Relaxed structures from a DFT study of the Si vacancy at the Frank partial of interstitial type in Si (Fd-3m)

They can include metastable forms and reference structures, such as a clean host or a free molecule. Learned potentials proposed many of the starting structures, and made any amorphous part.

The defect in the dipole's cell (Si623, charge -1, net moment 1 μB), relaxed in r2SCAN:
623
Lattice="20.0514 -20.3168 -0.0005 20.2121 20.3168 -0.0013 0 0 15.3992" pbc="T T T"
Si 25.358 -12.393 0.02
Si 18.652 -9.761 0.021
Si 14.121 -9.165 0.01
Si 20.9 -9.011 0.038
Si 14.137 -6.772 0.045
Si 30.121 3.991 0.009
Si 30.057 6.433 -0.001
Si 25.585 6.771 0.035
Si 18.799 9.025 0.036
Si 25.592 9.166 0
Si 21.05 9.772 0.015
Si 14.329 12.409 0.019
Si 16.602 12.988 0
Si 25.376 -10.049 0.053
Si 27.66 -9.516 0.095
Si 27.66 -7.133 0.104
Si 20.928 -6.658 0.074
Si 29.922 -6.546 0.108
Si 23.207 -5.968 0.089
Si 16.373 -5.896 0.067
Si 29.943 -4.148 0.136
Si 23.26 -3.592 0.124
Si 16.387 -3.516 0.114
Si 25.544 -2.878 0.141
Si 11.799 -2.813 0.121
Si 18.668 -2.736 0.12
Si 21.056 2.75 0.117
Si 27.974 2.777 0.097
Si 23.341 3.523 0.105
Si 16.459 3.605 0.132
Si 23.346 5.905 0.058
Si 16.5 5.982 0.093
Si 9.778 6.561 0.127
Si 18.78 6.672 0.072
Si 12.042 7.144 0.112
Si 12.038 9.527 0.093
Si 14.322 10.063 0.053
Si 25.55 -0.459 0.234
Si 18.722 -0.364 0.182
Si 21.002 0.377 0.176
Si 14.17 2.895 0.162
Si 9.757 4.163 0.174
Si 27.854 0.284 0.302
Si 14.176 0.474 0.275
Si 11.913 -0.295 0.427
Si 8.288 -1.34 1.476
Si 6 -1.139 1.604
Si 35.709 -1.839 1.746
Si 33.58 -0.937 1.71
Si 5.932 1.123 1.661
Si 3.819 1.953 1.747
Si 37.747 1.977 1.744
Si 22.068 18.35 1.74
Si 19.692 -19.144 1.76
Si 6.383 -4.775 1.841
Si 8.499 -3.636 1.841
Si 22.119 16.008 1.838
Si 19.92 19.164 1.762
Si 24.114 -16.065 1.875
Si 17.558 -15.997 1.853
Si 19.753 -15.203 1.866
Si 26.442 -13.254 1.943
Si 13.122 -13.126 1.887
Si 19.756 -12.87 1.904
Si 15.299 -12.193 1.901
Si 21.992 -12.139 1.922
Si 15.294 -9.846 1.932
Si 10.816 -9.579 1.896
Si 17.518 -9.001 1.95
Si 10.86 -7.198 1.89
Si 33.308 -4.72 1.897
Si 35.576 -4.167 1.876
Si 32.926 1.417 1.879
Si 31.505 3.503 1.871
Si 6.359 4.736 1.9
Si 33.398 4.896 1.872
Si 28.874 7.172 1.881
Si 22.201 9.028 1.941
Si 28.907 9.562 1.888
Si 24.431 9.881 1.92
Si 17.697 12.165 1.918
Si 24.432 12.24 1.886
Si 19.933 12.891 1.897
Si 26.617 13.214 1.866
Si 13.245 13.269 1.941
Si 19.921 15.224 1.856
Si 28.741 -10.44 2.022
Si 22.022 -9.801 1.96
Si 24.299 -9.167 1.98
Si 30.996 -7.488 2.021
Si 24.332 -6.797 2.009
Si 17.531 -6.643 1.988
Si 26.617 -6.164 2.029
Si 12.98 -6.031 1.973
Si 19.792 -5.873 2.002
Si 12.969 -3.594 2.035
Si 19.826 -3.51 2.04
Si 15.231 -2.734 2.046
Si 24.509 2.738 2.031
Si 19.897 3.529 2.037
Si 26.784 3.577 2.004
Si 19.925 5.894 1.999
Si 26.749 6.018 1.956
Si 13.11 6.209 2.041
Si 22.191 6.665 1.978
Si 15.391 6.83 2.015
Si 8.694 7.497 2.037
Si 15.41 9.194 1.98
Si 17.684 9.827 1.957
Si 10.955 10.448 2.019
Si 26.683 -3.741 2.054
Si 28.975 -3.064 2.081
Si 22.116 -2.783 2.051
Si 22.153 -0.407 2.106
Si 24.426 0.343 2.14
Si 17.578 0.423 2.115
Si 17.606 2.8 2.059
Si 10.792 3.155 2.134
Si 13.072 3.801 2.078
Si 29.046 -0.568 2.249
Si 15.309 -0.339 2.172
Si 10.869 0.717 2.428
Si 31.123 0.24 3.191
Si 8.813 -0.068 3.338
Si 34.526 1.946 3.547
Si 5.02 -1.93 3.551
Si 36.703 1.186 3.639
Si 7.135 1.593 3.582
Si 20.719 -18.344 3.688
Si 32.53 -1.59 3.671
Si 2.863 -1.16 3.655
Si 36.8 -1.126 3.661
Si 2.81 1.153 3.67
Si 30.104 4.086 3.737
Si 18.889 18.367 3.681
Si 20.827 -16.002 3.785
Si 23.045 -15.265 3.803
Si 16.49 -15.22 3.793
Si 23.079 -12.95 3.844
Si 16.443 -12.898 3.823
Si 18.653 -12.092 3.836
Si 11.96 -10.226 3.827
Si 9.708 -6.544 3.804
Si 5.176 -4.221 3.757
Si 9.724 -4.152 3.789
Si 32.251 -3.875 3.833
Si 7.442 3.877 3.822
Si 34.542 4.245 3.787
Si 30.037 6.496 3.775
Si 32.134 7.729 3.809
Si 25.592 9.166 3.845
Si 27.755 10.23 3.81
Si 21.047 12.113 3.824
Si 27.79 12.599 3.794
Si 23.262 12.917 3.807
Si 16.604 12.983 3.833
Si 23.218 15.24 3.767
Si 16.619 15.305 3.785
Si 18.842 16.023 3.776
Si 25.359 -12.391 3.868
Si 25.378 -10.046 3.902
Si 18.66 -9.751 3.872
Si 27.661 -9.514 3.942
Si 14.123 -9.158 3.859
Si 20.908 -9.002 3.888
Si 14.138 -6.768 3.895
Si 20.936 -6.651 3.922
Si 23.216 -5.961 3.937
Si 16.374 -5.894 3.916
Si 27.978 2.811 3.933
Si 23.342 3.524 3.945
Si 23.346 5.906 3.904
Si 16.5 5.982 3.942
Si 18.78 6.672 3.92
Si 25.586 6.77 3.875
Si 18.8 9.025 3.883
Si 12.038 9.528 3.941
Si 21.05 9.771 3.862
Si 14.323 10.061 3.903
Si 14.331 12.406 3.865
Si 27.66 -7.129 3.951
Si 29.92 -6.539 3.954
Si 29.94 -4.137 3.984
Si 23.268 -3.584 3.969
Si 16.388 -3.514 3.964
Si 25.561 -2.876 3.985
Si 11.798 -2.813 3.97
Si 18.669 -2.734 3.969
Si 18.723 -0.363 4.031
Si 21.003 0.377 4.021
Si 21.057 2.75 3.963
Si 14.169 2.895 4.012
Si 16.458 3.605 3.981
Si 9.756 4.162 4.024
Si 9.777 6.56 3.977
Si 12.042 7.144 3.962
Si 25.609 -0.46 4.067
Si 14.174 0.473 4.125
Si 27.905 0.301 4.157
Si 11.909 -0.295 4.277
Si 8.286 -1.34 5.327
Si 31.448 1.387 5.308
Si 5.997 -1.141 5.455
Si 5.928 1.121 5.511
Si 33.72 1.182 5.537
Si 19.689 -19.142 5.603
Si 35.85 -1.936 5.61
Si 33.754 -1.084 5.57
Si 3.815 1.952 5.597
Si 37.744 1.985 5.58
Si 22.06 18.351 5.586
Si 19.908 19.162 5.606
Si 24.113 -16.066 5.725
Si 17.57 -15.992 5.71
Si 19.763 -15.204 5.72
Si 13.096 -13.192 5.732
Si 15.276 -12.219 5.749
Si 10.813 -9.571 5.747
Si 10.857 -7.193 5.741
Si 6.383 -4.775 5.69
Si 35.625 -4.236 5.728
Si 8.499 -3.636 5.691
Si 31.229 3.666 5.716
Si 6.359 4.736 5.75
Si 33.333 4.804 5.71
Si 28.877 7.175 5.712
Si 28.907 9.564 5.729
Si 24.432 12.239 5.734
Si 19.935 12.888 5.746
Si 26.617 13.214 5.714
Si 19.924 15.22 5.704
Si 22.12 16.008 5.686
Si 26.442 -13.254 5.792
Si 19.759 -12.871 5.756
Si 21.993 -12.144 5.773
Si 15.282 -9.864 5.781
Si 22.017 -9.807 5.81
Si 24.291 -9.179 5.83
Si 17.511 -9.01 5.799
Si 17.528 -6.649 5.836
Si 12.979 -6.029 5.823
Si 33.334 -4.73 5.755
Si 26.779 3.597 5.844
Si 19.925 5.895 5.847
Si 26.746 6.032 5.803
Si 22.191 6.666 5.825
Si 22.201 9.029 5.789
Si 15.411 9.193 5.83
Si 17.685 9.829 5.804
Si 24.432 9.88 5.767
Si 17.698 12.168 5.761
Si 13.253 13.261 5.794
Si 28.742 -10.438 5.871
Si 30.999 -7.483 5.868
Si 24.315 -6.815 5.86
Si 26.595 -6.197 5.881
Si 19.791 -5.875 5.85
Si 26.637 -3.789 5.907
Si 12.968 -3.593 5.885
Si 19.827 -3.511 5.887
Si 28.914 -3.144 5.949
Si 22.119 -2.782 5.896
Si 15.23 -2.733 5.896
Si 22.166 -0.406 5.941
Si 24.509 2.746 5.87
Si 17.606 2.8 5.908
Si 19.897 3.53 5.884
Si 13.072 3.8 5.927
Si 13.11 6.208 5.89
Si 15.392 6.829 5.865
Si 8.694 7.497 5.886
Si 10.956 10.451 5.867
Si 15.307 -0.338 6.021
Si 24.449 0.349 5.968
Si 17.576 0.423 5.962
Si 10.791 3.155 5.984
Si 28.845 -0.705 6.201
Si 10.864 0.717 6.279
Si 30.876 0.081 7.134
Si 8.806 -0.066 7.191
Si 5.016 -1.933 7.401
Si 7.121 1.592 7.437
Si 20.713 -18.346 7.541
Si 32.539 -1.577 7.469
Si 2.858 -1.163 7.505
Si 36.837 -1.136 7.539
Si 2.805 1.152 7.521
Si 36.808 1.178 7.534
Si 34.665 1.957 7.489
Si 18.919 18.358 7.549
Si 20.832 -16.004 7.639
Si 16.477 -15.218 7.637
Si 5.178 -4.224 7.608
Si 9.723 -4.151 7.641
Si 29.979 4.169 7.641
Si 34.523 4.248 7.631
Si 27.79 12.599 7.642
Si 23.219 15.239 7.617
Si 18.855 16.015 7.631
Si 23.048 -15.268 7.656
Si 23.079 -12.953 7.695
Si 16.439 -12.897 7.671
Si 25.358 -12.395 7.719
Si 18.65 -12.094 7.684
Si 11.96 -10.228 7.674
Si 18.655 -9.754 7.721
Si 14.121 -9.16 7.709
Si 20.903 -9.007 7.738
Si 14.138 -6.768 7.744
Si 9.707 -6.542 7.657
Si 32.25 -3.867 7.67
Si 7.44 3.875 7.672
Si 30 6.555 7.654
Si 25.583 6.776 7.726
Si 32.13 7.726 7.656
Si 18.801 9.026 7.732
Si 25.59 9.17 7.696
Si 21.052 9.77 7.713
Si 27.755 10.229 7.658
Si 21.049 12.112 7.675
Si 14.335 12.401 7.72
Si 23.264 12.915 7.657
Si 16.613 12.963 7.692
Si 16.64 15.277 7.654
Si 25.375 -10.051 7.753
Si 27.659 -9.52 7.793
Si 27.656 -7.138 7.803
Si 20.928 -6.656 7.773
Si 29.92 -6.555 7.81
Si 23.207 -5.969 7.788
Si 16.373 -5.895 7.765
Si 29.938 -4.158 7.845
Si 23.253 -3.592 7.821
Si 16.388 -3.515 7.812
Si 25.54 -2.886 7.841
Si 11.797 -2.813 7.821
Si 18.669 -2.735 7.816
Si 21.056 2.752 7.809
Si 27.915 2.819 7.796
Si 23.341 3.526 7.792
Si 16.46 3.605 7.831
Si 23.345 5.908 7.752
Si 16.501 5.982 7.793
Si 9.776 6.558 7.826
Si 18.782 6.673 7.77
Si 12.041 7.142 7.81
Si 12.038 9.524 7.789
Si 14.323 10.057 7.754
Si 25.538 -0.463 7.94
Si 18.726 -0.362 7.873
Si 21.008 0.378 7.859
Si 14.17 2.895 7.862
Si 9.754 4.16 7.874
Si 14.173 0.474 7.973
Si 11.909 -0.295 8.126
Si 27.8 0.297 8.056
Si 31.377 1.353 9.134
Si 8.28 -1.341 9.177
Si 5.991 -1.14 9.306
Si 33.715 -1.105 9.413
Si 5.911 1.121 9.368
Si 33.656 1.157 9.367
Si 22.072 18.349 9.446
Si 19.722 -19.145 9.482
Si 6.383 -4.781 9.545
Si 8.497 -3.637 9.543
Si 35.825 -1.937 9.459
Si 3.792 1.948 9.46
Si 37.79 1.984 9.478
Si 31.2 3.642 9.538
Si 22.126 16.006 9.54
Si 19.924 19.16 9.474
Si 24.113 -16.071 9.578
Si 17.563 -15.991 9.556
Si 19.757 -15.204 9.568
Si 26.439 -13.258 9.643
Si 13.085 -13.203 9.579
Si 19.756 -12.873 9.606
Si 15.267 -12.227 9.598
Si 21.99 -12.146 9.623
Si 15.276 -9.871 9.631
Si 10.814 -9.576 9.599
Si 17.505 -9.016 9.649
Si 10.857 -7.197 9.592
Si 33.325 -4.727 9.601
Si 35.619 -4.239 9.574
Si 6.358 4.733 9.6
Si 33.31 4.79 9.556
Si 28.851 7.205 9.59
Si 22.203 9.029 9.642
Si 28.895 9.582 9.593
Si 24.435 9.88 9.622
Si 17.703 12.158 9.621
Si 24.433 12.239 9.588
Si 19.938 12.885 9.599
Si 26.622 13.204 9.571
Si 13.249 13.263 9.642
Si 19.931 15.217 9.56
Si 28.74 -10.444 9.721
Si 22.012 -9.811 9.66
Si 24.287 -9.185 9.68
Si 30.999 -7.498 9.72
Si 24.309 -6.822 9.71
Si 17.522 -6.654 9.686
Si 26.588 -6.206 9.731
Si 12.979 -6.031 9.673
Si 19.784 -5.881 9.701
Si 12.969 -3.594 9.735
Si 19.818 -3.517 9.738
Si 22.105 -2.788 9.749
Si 15.232 -2.734 9.745
Si 24.482 2.743 9.73
Si 19.901 3.531 9.735
Si 26.744 3.598 9.714
Si 19.927 5.896 9.698
Si 26.732 6.036 9.66
Si 13.11 6.208 9.74
Si 22.195 6.665 9.679
Si 15.392 6.828 9.715
Si 8.692 7.493 9.736
Si 15.411 9.193 9.682
Si 17.687 9.822 9.658
Si 10.956 10.441 9.717
Si 26.624 -3.8 9.758
Si 28.901 -3.159 9.8
Si 22.13 -0.41 9.798
Si 24.395 0.346 9.837
Si 17.58 0.423 9.808
Si 17.608 2.8 9.757
Si 10.792 3.155 9.834
Si 13.073 3.8 9.777
Si 15.309 -0.338 9.868
Si 28.813 -0.721 10.053
Si 10.869 0.716 10.127
Si 8.812 -0.067 11.036
Si 30.841 0.084 10.991
Si 5.017 -1.931 11.256
Si 32.507 -1.572 11.327
Si 7.131 1.593 11.278
Si 34.591 1.94 11.34
Si 20.69 -18.349 11.436
Si 2.86 -1.161 11.365
Si 36.811 -1.136 11.39
Si 2.788 1.153 11.397
Si 36.751 1.177 11.386
Si 18.899 18.362 11.401
Si 20.825 -16.007 11.489
Si 23.043 -15.271 11.504
Si 16.466 -15.227 11.482
Si 23.075 -12.956 11.545
Si 16.431 -12.905 11.519
Si 18.643 -12.1 11.533
Si 11.96 -10.236 11.525
Si 9.708 -6.545 11.508
Si 5.176 -4.222 11.46
Si 9.724 -4.153 11.49
Si 32.241 -3.865 11.52
Si 7.441 3.876 11.521
Si 29.977 4.149 11.485
Si 34.51 4.236 11.473
Si 30.002 6.539 11.503
Si 32.129 7.715 11.508
Si 27.761 10.219 11.534
Si 21.048 12.113 11.529
Si 27.793 12.591 11.506
Si 23.263 12.917 11.51
Si 16.61 12.967 11.543
Si 23.217 15.24 11.473
Si 16.636 15.282 11.504
Si 18.851 16.018 11.479
Si 25.355 -12.398 11.569
Si 25.371 -10.055 11.602
Si 18.651 -9.759 11.571
Si 27.656 -9.525 11.642
Si 14.119 -9.164 11.56
Si 20.898 -9.012 11.587
Si 14.137 -6.772 11.595
Si 20.923 -6.661 11.622
Si 23.2 -5.975 11.638
Si 16.372 -5.897 11.616
Si 27.907 2.804 11.644
Si 23.346 5.907 11.61
Si 16.501 5.981 11.643
Si 18.782 6.673 11.622
Si 25.586 6.774 11.591
Si 18.8 9.026 11.588
Si 25.592 9.167 11.553
Si 12.039 9.525 11.642
Si 21.052 9.77 11.565
Si 14.322 10.062 11.604
Si 14.332 12.407 11.571
Si 27.651 -7.145 11.653
Si 29.917 -6.568 11.655
Si 29.931 -4.179 11.688
Si 23.243 -3.599 11.671
Si 16.387 -3.517 11.664
Si 25.527 -2.899 11.692
Si 11.799 -2.814 11.67
Si 18.666 -2.736 11.669
Si 18.716 -0.363 11.728
Si 20.992 0.378 11.72
Si 21.054 2.751 11.667
Si 14.171 2.896 11.711
Si 23.339 3.526 11.658
Si 16.461 3.605 11.681
Si 9.756 4.161 11.724
Si 9.777 6.559 11.677
Si 12.042 7.142 11.661
Si 25.507 -0.476 11.786
Si 14.177 0.474 11.823
Si 27.756 0.276 11.893
Si 11.913 -0.295 11.975
Si 8.29 -1.339 13.025
Si 31.287 1.289 13.026
Si 6.002 -1.14 13.155
Si 5.936 1.122 13.213
Si 33.576 1.171 13.248
Si 35.794 -1.922 13.314
Si 33.678 -1.09 13.278
Si 3.824 1.952 13.303
Si 22.055 18.354 13.298
Si 19.903 19.165 13.327
Si 19.629 -19.141 13.359
Si 24.114 -16.065 13.427
Si 17.55 -16.002 13.402
Si 19.748 -15.213 13.415
Si 13.087 -13.217 13.431
Si 15.265 -12.232 13.447
Si 10.814 -9.581 13.449
Si 10.858 -7.199 13.442
Si 6.383 -4.774 13.393
Si 35.614 -4.226 13.42
Si 8.5 -3.636 13.392
Si 37.66 1.973 13.376
Si 31.211 3.598 13.366
Si 33.311 4.771 13.407
Si 24.432 12.239 13.438
Si 26.617 13.214 13.42
Si 19.919 15.223 13.414
Si 22.115 16.011 13.392
Si 26.442 -13.254 13.493
Si 19.748 -12.88 13.455
Si 21.983 -12.153 13.472
Si 15.277 -9.874 13.481
Si 22.007 -9.818 13.509
Si 24.28 -9.193 13.529
Si 17.505 -9.017 13.499
Si 17.523 -6.655 13.537
Si 12.979 -6.032 13.523
Si 33.323 -4.712 13.451
Si 6.359 4.737 13.45
Si 19.926 5.894 13.55
Si 26.748 6.023 13.517
Si 22.191 6.665 13.531
Si 28.894 7.142 13.478
Si 22.201 9.028 13.493
Si 15.41 9.194 13.531
Si 28.914 9.541 13.462
Si 17.684 9.831 13.511
Si 24.432 9.88 13.473
Si 17.696 12.171 13.477
Si 19.933 12.89 13.45
Si 13.247 13.275 13.493
Si 28.742 -10.44 13.572
Si 30.999 -7.49 13.573
Si 24.3 -6.833 13.56
Si 26.575 -6.22 13.581
Si 19.786 -5.88 13.552
Si 26.607 -3.823 13.608
Si 12.969 -3.595 13.585
Si 19.822 -3.516 13.59
Si 28.874 -3.195 13.629
Si 22.11 -2.785 13.603
Si 15.231 -2.735 13.596
Si 22.134 -0.407 13.65
Si 24.501 2.739 13.588
Si 17.606 2.8 13.609
Si 19.897 3.529 13.589
Si 26.775 3.589 13.58
Si 13.074 3.8 13.627
Si 13.111 6.208 13.59
Si 15.392 6.83 13.565
Si 8.694 7.497 13.586
Si 10.956 10.447 13.569
Si 15.308 -0.339 13.721
Si 24.401 0.344 13.697
Si 17.578 0.423 13.664
Si 10.793 3.155 13.684
Si 28.806 -0.784 13.818
Si 10.872 0.717 13.977
Si 8.817 -0.068 14.888
Si 30.691 0.06 14.91
Si 5.022 -1.93 15.101
Si 7.139 1.594 15.131
Si 20.721 -18.345 15.247
Si 32.435 -1.53 15.173
Si 2.865 -1.16 15.206
Si 36.786 -1.119 15.241
Si 2.812 1.153 15.222
Si 20.826 -16.003 15.336
Si 16.463 -15.244 15.329
Si 5.176 -4.221 15.308
Si 9.725 -4.152 15.34
Si 36.562 1.185 15.297
Si 34.322 1.901 15.332
Si 34.504 4.215 15.332
Si 27.79 12.599 15.347
Si 23.218 15.241 15.318
Si 18.834 16.028 15.333
Si 18.879 18.373 15.254
Si 23.044 -15.266 15.354
Si 23.078 -12.951 15.394
Si 16.426 -12.915 15.368
Si 18.64 -12.105 15.382
Si 11.96 -10.241 15.372
Si 9.709 -6.544 15.356
Si 32.253 -3.834 15.37
Si 7.443 3.878 15.371
Si 32.134 7.709 15.359
Si 27.755 10.23 15.369
Si 21.047 12.114 15.376
Si 23.262 12.918 15.358
Si 16.612 15.311 15.366
